Relaxed structures: P4/nmm BaHI(001) on Ia-3 Sc2O3(100)

4 cells of BaHI(001) on 1 of Sc2O3(100), with [010] along [001]; the film is strained by +4.4% and +4.4% in the plane and −3.8% along its normal. The learned potential PET-MAD placed the film on the substrate, for up to three pairs of terminations. DFT then relaxed up to 6 Å on each side of the interface, with the rest of the substrate held and the rest of the film rigid, and the same atoms of each slab alone.

The interface (24 Ba, 24 H, 24 I, 96 O and 64 Sc atoms), relaxed in r2SCAN+rVV10:
232
Lattice="9.8413 0 0 0 9.8413 0 0 0 56" pbc="T T F"
O 6.272 3.726 6.69
O 8.486 6.121 6.688
Sc 5.436 2.523 7.848
Sc 7.379 4.925 7.805
Sc 9.33 7.316 7.852
Sc 2.461 0.001 8.258
O 3.631 1.706 8.537
O 1.294 8.139 8.535
O 6.395 1.089 8.838
O 8.736 3.509 8.844
O 6.023 6.335 8.842
O 8.369 8.752 8.839
O 1.22 0.989 9.344
O 3.703 8.853 9.345
O 6.046 3.674 9.36
O 8.712 6.167 9.36
Sc 7.507 2.391 10.011
Sc 7.256 7.45 10.012
Sc 5.036 0.363 10.116
Sc 9.727 9.479 10.117
Sc 2.496 2.328 10.21
Sc 9.573 4.614 10.231
Sc 5.191 5.227 10.232
Sc 2.428 7.515 10.211
O 3.816 3.744 11.036
O 1.106 6.099 11.036
O 8.817 1.152 11.094
O 5.946 8.691 11.095
O 1.144 3.413 11.346
O 3.778 6.429 11.346
O 3.425 1.072 11.417
O 1.496 8.77 11.417
O 6.117 1.499 11.545
O 8.262 3.804 11.498
O 6.502 6.04 11.497
O 8.647 8.345 11.545
Sc 7.38 0 12.248
Sc 2.46 4.919 12.163
Sc 9.483 2.446 12.579
Sc 4.604 2.463 12.574
Sc 0.318 7.379 12.574
Sc 5.28 7.397 12.579
Sc 2.46 0 12.948
Sc 7.38 4.921 12.98
O 1.17 1.522 13.639
O 6.091 3.399 13.639
O 8.671 6.442 13.639
O 3.75 8.32 13.639
O 8.32 1.066 13.743
O 3.399 3.855 13.743
O 1.522 5.987 13.743
O 6.442 8.775 13.743
O 3.855 1.17 14.095
O 8.775 3.75 14.095
O 5.987 6.091 14.095
O 1.066 8.671 14.095
Sc 0 0.351 15.033
Sc 2.46 2.46 15.033
Sc 7.381 2.46 15.033
Sc 4.921 4.57 15.033
Sc 0 5.272 15.033
Sc 2.46 7.381 15.033
Sc 7.381 7.381 15.033
Sc 4.921 9.49 15.033
O 5.987 1.17 15.972
O 1.066 3.75 15.972
O 3.855 6.091 15.972
O 8.775 8.671 15.972
O 1.522 1.066 16.323
O 6.442 3.855 16.323
O 8.32 5.987 16.323
O 3.399 8.775 16.323
O 8.671 1.522 16.428
O 3.75 3.399 16.428
O 1.17 6.442 16.428
O 6.091 8.32 16.428
Sc 7.381 0 17.142
Sc 2.46 4.921 17.142
Sc 0.351 2.46 17.494
Sc 5.272 2.46 17.494
Sc 4.57 7.381 17.494
Sc 9.49 7.381 17.494
Sc 2.46 0 17.845
Sc 7.381 4.921 17.845
O 3.75 1.522 18.56
O 8.671 3.399 18.56
O 6.091 6.442 18.56
O 1.17 8.32 18.56
O 6.442 1.066 18.664
O 1.522 3.855 18.664
O 3.399 5.987 18.664
O 8.32 8.775 18.664
O 1.066 1.17 19.015
O 5.987 3.75 19.015
O 8.775 6.091 19.015
O 3.855 8.671 19.015
Sc 4.921 0.351 19.954
Sc 2.46 2.46 19.954
Sc 7.381 2.46 19.954
Sc 0 4.57 19.954
Sc 4.921 5.272 19.954
Sc 2.46 7.381 19.954
Sc 7.381 7.381 19.954
Sc 0 9.49 19.954
O 8.775 1.17 20.893
O 3.855 3.75 20.893
O 1.066 6.091 20.893
O 5.987 8.671 20.893
O 3.399 1.066 21.244
O 8.32 3.855 21.244
O 6.442 5.987 21.244
O 1.522 8.775 21.244
O 6.091 1.522 21.348
O 1.17 3.399 21.348
O 3.75 6.442 21.348
O 8.671 8.32 21.348
Sc 7.381 0 22.033
Sc 2.46 4.921 22.001
Sc 4.563 2.444 22.418
Sc 9.52 2.457 22.417
Sc 0.356 7.396 22.418
Sc 5.242 7.384 22.416
Sc 2.46 0 22.762
Sc 7.381 4.92 22.828
O 1.191 1.515 23.46
O 3.336 3.822 23.5
O 1.584 6.018 23.501
O 3.73 8.327 23.459
O 8.34 1.057 23.553
O 6.061 3.423 23.639
O 8.702 6.416 23.638
O 6.422 8.783 23.553
O 3.893 1.157 23.907
O 8.752 3.73 23.946
O 6.01 6.11 23.944
O 1.027 8.683 23.907
Sc 7.416 2.298 24.789
Sc 4.674 4.628 24.754
Sc 0.246 5.213 24.756
Sc 7.346 7.541 24.787
Sc 0.067 0.36 24.894
Sc 4.853 9.481 24.891
Sc 2.576 2.402 24.973
Sc 2.344 7.436 24.971
O 6.158 0.997 25.684
O 8.604 8.84 25.681
O 1.118 3.704 25.77
O 3.804 6.137 25.767
O 1.49 1.087 26.131
O 3.826 3.516 26.119
O 1.097 6.324 26.119
O 3.429 8.755 26.129
O 8.625 1.682 26.337
O 6.137 8.153 26.337
Sc 7.381 9.838 26.835
Sc 2.463 4.916 27.09
Sc 0.564 2.41 27.207
Sc 4.354 7.434 27.203
O 1.908 3.324 28.319
O 3.021 6.507 28.315
I 9.553 0.031 29.253
I 9.335 5.091 29.299
I 5.213 9.775 29.261
I 5.379 4.701 29.366
Ba 2.565 2.546 30.53
Ba 2.36 7.235 30.538
Ba 7.434 2.472 30.91
Ba 7.327 7.319 30.908
H 2.46 9.809 31.789
H 0.058 2.458 31.938
H 2.451 4.889 31.894
H 4.864 7.336 31.943
H 4.969 2.385 31.97
H 9.792 7.39 31.962
H 7.383 9.813 32.035
H 7.389 4.893 32.136
Ba 0.029 4.901 33.229
Ba 4.892 4.881 33.221
Ba 0.054 9.826 33.214
Ba 4.869 9.8 33.217
I 2.461 2.429 34.469
I 7.382 2.429 34.469
I 2.461 7.35 34.469
I 7.382 7.35 34.469
I -0.001 4.89 36.879
I 4.92 4.89 36.879
I -0.001 9.811 36.879
I 4.92 9.811 36.879
Ba 2.461 2.429 38.117
Ba 7.381 2.429 38.117
Ba 2.461 7.349 38.117
Ba 7.381 7.349 38.117
H 0.002 2.429 39.378
H 4.922 2.429 39.378
H 2.457 4.889 39.377
H 7.378 4.889 39.377
H 0.002 7.349 39.378
H 4.922 7.349 39.378
H 2.457 9.809 39.377
H 7.378 9.809 39.377
Ba 0 4.889 40.637
Ba 4.921 4.889 40.637
Ba 0 9.81 40.637
Ba 4.921 9.81 40.637
I 2.461 2.429 41.876
I 7.382 2.429 41.876
I 2.461 7.35 41.876
I 7.382 7.35 41.876
I -0.001 4.89 44.286
I 4.92 4.89 44.286
I -0.001 9.811 44.286
I 4.92 9.811 44.286
Ba 2.45 2.43 45.505
Ba 7.37 2.43 45.505
Ba 2.45 7.351 45.505
Ba 7.37 7.351 45.505
H 4.912 2.428 46.745
H 9.833 2.428 46.745
H 2.449 4.888 46.744
H 7.37 4.888 46.744
H 4.912 7.348 46.745
H 9.833 7.348 46.745
H 2.449 9.809 46.744
H 7.37 9.809 46.744
Ba 4.913 4.892 47.963
Ba 9.834 4.892 47.963
Ba 4.913 9.812 47.963
Ba 9.834 9.812 47.963
I 2.453 2.432 49.294
I 7.373 2.432 49.294
I 2.453 7.352 49.294
I 7.373 7.352 49.294

The strained slab of P4/nmm BaHI(001) alone (24 Ba, 24 H and 24 I atoms), relaxed in r2SCAN+rVV10:
72
Lattice="9.8413 0 0 0 9.8413 0 0 0 33.6" pbc="T T F"
I 4.918 4.882 6.889
I 9.84 4.88 6.889
I 4.921 9.801 6.887
I 9.84 9.804 6.888
Ba 2.461 2.423 8.192
Ba 7.382 2.421 8.193
Ba 2.462 7.344 8.193
Ba 7.382 7.345 8.193
H 0.001 2.421 9.417
H 4.921 2.421 9.419
H 2.461 4.883 9.417
H 7.38 4.883 9.418
H 0 7.343 9.419
H 4.921 7.343 9.415
H 2.461 9.803 9.417
H 7.381 9.804 9.418
Ba 0.002 4.884 10.643
Ba 4.923 4.883 10.642
Ba 0.003 9.804 10.644
Ba 4.922 9.804 10.645
I 2.464 2.423 11.886
I 7.385 2.423 11.886
I 2.464 7.344 11.886
I 7.385 7.344 11.886
I 0.002 4.883 14.297
I 4.923 4.883 14.297
I 0.002 9.804 14.297
I 4.923 9.804 14.297
Ba 2.464 2.422 15.534
Ba 7.384 2.422 15.534
Ba 2.464 7.343 15.534
Ba 7.384 7.343 15.534
H 0.005 2.422 16.796
H 4.925 2.422 16.796
H 2.46 4.882 16.794
H 7.381 4.882 16.794
H 0.005 7.343 16.796
H 4.925 7.343 16.796
H 2.46 9.803 16.794
H 7.381 9.803 16.794
Ba 0.003 4.883 18.055
Ba 4.924 4.883 18.055
Ba 0.003 9.803 18.055
Ba 4.924 9.803 18.055
I 2.464 2.423 19.293
I 7.385 2.423 19.293
I 2.464 7.344 19.293
I 7.385 7.344 19.293
I 0.002 4.883 21.704
I 4.923 4.883 21.704
I 0.002 9.804 21.704
I 4.923 9.804 21.704
Ba 2.453 2.424 22.922
Ba 7.373 2.424 22.922
Ba 2.453 7.344 22.922
Ba 7.373 7.344 22.922
H 4.915 2.421 24.162
H 9.836 2.421 24.162
H 2.453 4.882 24.162
H 7.373 4.882 24.162
H 4.915 7.342 24.162
H 9.836 7.342 24.162
H 2.453 9.803 24.162
H 7.373 9.803 24.162
Ba 4.917 4.885 25.381
Ba 9.837 4.885 25.381
Ba 4.917 9.806 25.381
Ba 9.837 9.806 25.381
I 2.456 2.425 26.712
I 7.377 2.425 26.712
I 2.456 7.346 26.712
I 7.377 7.346 26.712

The interface (24 Ba, 24 H, 24 I, 96 O and 64 Sc atoms), relaxed in r2SCAN+rVV10:
232
Lattice="9.8413 0 0 0 9.8413 0 0 0 56" pbc="T T F"
O 8.388 6.138 6.775
Sc 9.37 7.322 7.938
Sc 4.569 7.184 7.965
Sc 7.641 4.934 8.153
Sc 2.415 0.118 8.293
O 1.343 8.156 8.487
O 3.66 1.528 8.78
O 8.879 3.501 8.843
O 6.145 6.564 8.757
O 3.496 5.941 8.876
O 8.446 8.693 8.937
O 6.584 0.968 8.972
O 3.908 8.7 8.99
O 6.215 3.91 9.234
O 1.175 1.056 9.391
O 8.749 6.106 9.432
Sc 7.415 2.397 9.946
Sc 5.095 0.454 9.986
Sc 5.031 5.153 10.178
Sc 2.434 7.289 10.167
Sc 7.355 7.495 10.239
Sc 9.763 9.535 10.226
Sc 2.573 2.319 10.275
Sc 9.694 4.529 10.336
O 3.891 3.724 11.119
O 1.097 6.072 11.089
O 5.934 8.697 11.118
O 8.801 1.177 11.151
O 1.197 3.401 11.447
O 1.532 8.728 11.397
O 3.427 1.044 11.486
O 6.106 1.559 11.547
O 8.313 3.835 11.532
O 6.449 6.015 11.47
O 3.746 6.428 11.541
O 8.649 8.365 11.631
Sc 7.33 0.061 12.282
Sc 2.495 4.914 12.268
Sc 4.619 2.433 12.632
Sc 9.478 2.442 12.634
Sc 0.35 7.385 12.632
Sc 5.262 7.389 12.613
Sc 7.369 4.925 12.992
Sc 2.473 9.826 12.969
O 1.17 1.522 13.685
O 6.091 3.399 13.685
O 8.671 6.442 13.685
O 3.75 8.32 13.685
O 8.32 1.066 13.789
O 3.399 3.855 13.789
O 1.522 5.987 13.789
O 6.442 8.775 13.789
O 3.855 1.17 14.14
O 8.775 3.75 14.14
O 5.987 6.091 14.14
O 1.066 8.671 14.14
Sc 0 0.351 15.079
Sc 2.46 2.46 15.079
Sc 7.381 2.46 15.079
Sc 4.921 4.57 15.079
Sc 0 5.272 15.079
Sc 2.46 7.381 15.079
Sc 7.381 7.381 15.079
Sc 4.921 9.49 15.079
O 5.987 1.17 16.018
O 1.066 3.75 16.018
O 3.855 6.091 16.018
O 8.775 8.671 16.018
O 1.522 1.066 16.369
O 6.442 3.855 16.369
O 8.32 5.987 16.369
O 3.399 8.775 16.369
O 8.671 1.522 16.474
O 3.75 3.399 16.474
O 1.17 6.442 16.474
O 6.091 8.32 16.474
Sc 7.381 0 17.188
Sc 2.46 4.921 17.188
Sc 0.351 2.46 17.54
Sc 5.272 2.46 17.54
Sc 4.57 7.381 17.54
Sc 9.49 7.381 17.54
Sc 2.46 0 17.891
Sc 7.381 4.921 17.891
O 3.75 1.522 18.606
O 8.671 3.399 18.606
O 6.091 6.442 18.606
O 1.17 8.32 18.606
O 6.442 1.066 18.71
O 1.522 3.855 18.71
O 3.399 5.987 18.71
O 8.32 8.775 18.71
O 1.066 1.17 19.061
O 5.987 3.75 19.061
O 8.775 6.091 19.061
O 3.855 8.671 19.061
Sc 4.921 0.351 20
Sc 2.46 2.46 20
Sc 7.381 2.46 20
Sc 0 4.57 20
Sc 4.921 5.272 20
Sc 2.46 7.381 20
Sc 7.381 7.381 20
Sc 0 9.49 20
O 8.775 1.17 20.939
O 3.855 3.75 20.939
O 1.066 6.091 20.939
O 5.987 8.671 20.939
O 3.399 1.066 21.29
O 8.32 3.855 21.29
O 6.442 5.987 21.29
O 1.522 8.775 21.29
O 6.091 1.522 21.394
O 1.17 3.399 21.394
O 3.75 6.442 21.394
O 8.671 8.32 21.394
Sc 7.368 0.013 22.105
Sc 2.469 4.92 22.089
Sc 4.577 2.45 22.448
Sc 9.491 2.463 22.436
Sc 0.36 7.399 22.466
Sc 5.232 7.406 22.465
Sc 7.374 4.95 22.815
Sc 2.504 9.774 22.808
O 1.186 1.475 23.432
O 6.098 3.438 23.487
O 8.3 1.11 23.626
O 3.392 3.822 23.592
O 1.52 5.988 23.573
O 3.739 8.274 23.575
O 6.417 8.8 23.616
O 8.662 6.459 23.68
O 1.049 8.661 23.95
O 3.903 1.136 23.961
O 8.774 3.781 23.977
O 5.974 6.129 23.97
Sc 0.035 0.325 24.84
Sc 2.489 2.351 24.8
Sc 0.152 5.308 24.794
Sc 7.39 2.539 24.861
Sc 4.858 4.662 24.869
Sc 7.275 7.544 24.856
Sc 4.764 9.399 25.118
Sc 2.439 7.446 25.154
O 1.109 3.719 25.688
O 8.671 8.797 25.717
O 3.642 5.902 25.797
O 5.991 1.181 25.985
O 1.434 1.112 26.11
O 6.383 3.898 26.171
O 3.296 8.831 26.187
O 3.719 3.258 26.253
O 1.044 6.295 26.321
O 8.593 1.686 26.356
O 6.198 8.353 26.359
Sc 7.441 9.794 26.813
Sc 2.328 4.845 26.889
Sc 0.478 2.416 27.096
Sc 5.283 2.651 27.092
O 1.617 3.51 28.354
I 4.641 5.333 29.289
I 9.187 0.442 29.409
I 4.792 0.696 29.354
I 9.076 5.603 29.468
Ba 1.969 7.901 30.394
Ba 2.04 3.112 30.635
Ba 6.884 7.888 30.791
Ba 6.983 3.09 30.932
H 2.029 0.441 31.758
H 2.02 5.623 31.846
H 4.376 7.949 31.804
H 9.442 7.98 31.918
H 6.953 0.545 32.017
H 4.533 3.037 32.014
H 9.409 2.996 31.975
H 6.847 5.52 32.066
Ba 9.441 0.539 33.197
Ba 4.444 0.568 33.169
Ba 4.412 5.502 33.204
Ba 9.427 5.531 33.159
I 2.015 3.034 34.439
I 6.936 3.034 34.439
I 2.015 7.955 34.439
I 6.936 7.955 34.439
I 4.474 0.574 36.85
I 9.394 0.574 36.85
I 4.474 5.495 36.85
I 9.394 5.495 36.85
Ba 2.014 3.034 38.087
Ba 6.935 3.034 38.087
Ba 2.014 7.954 38.087
Ba 6.935 7.954 38.087
H 2.011 0.573 39.347
H 6.931 0.573 39.347
H 4.476 3.034 39.348
H 9.397 3.034 39.348
H 2.011 5.493 39.347
H 6.931 5.493 39.347
H 4.476 7.954 39.348
H 9.397 7.954 39.348
Ba 4.475 0.573 40.608
Ba 9.395 0.573 40.608
Ba 4.475 5.494 40.608
Ba 9.395 5.494 40.608
I 2.015 3.034 41.846
I 6.936 3.034 41.846
I 2.015 7.955 41.846
I 6.936 7.955 41.846
I 4.474 0.574 44.257
I 9.394 0.574 44.257
I 4.474 5.495 44.257
I 9.394 5.495 44.257
Ba 2.004 3.035 45.475
Ba 6.924 3.035 45.475
Ba 2.004 7.956 45.475
Ba 6.924 7.956 45.475
H 2.003 0.573 46.715
H 6.924 0.573 46.715
H 4.466 3.033 46.715
H 9.386 3.033 46.715
H 2.003 5.493 46.715
H 6.924 5.493 46.715
H 4.466 7.953 46.715
H 9.386 7.953 46.715
Ba 4.467 0.576 47.934
Ba 9.388 0.576 47.934
Ba 4.467 5.496 47.934
Ba 9.388 5.496 47.934
I 2.006 3.036 49.265
I 6.927 3.036 49.265
I 2.006 7.957 49.265
I 6.927 7.957 49.265
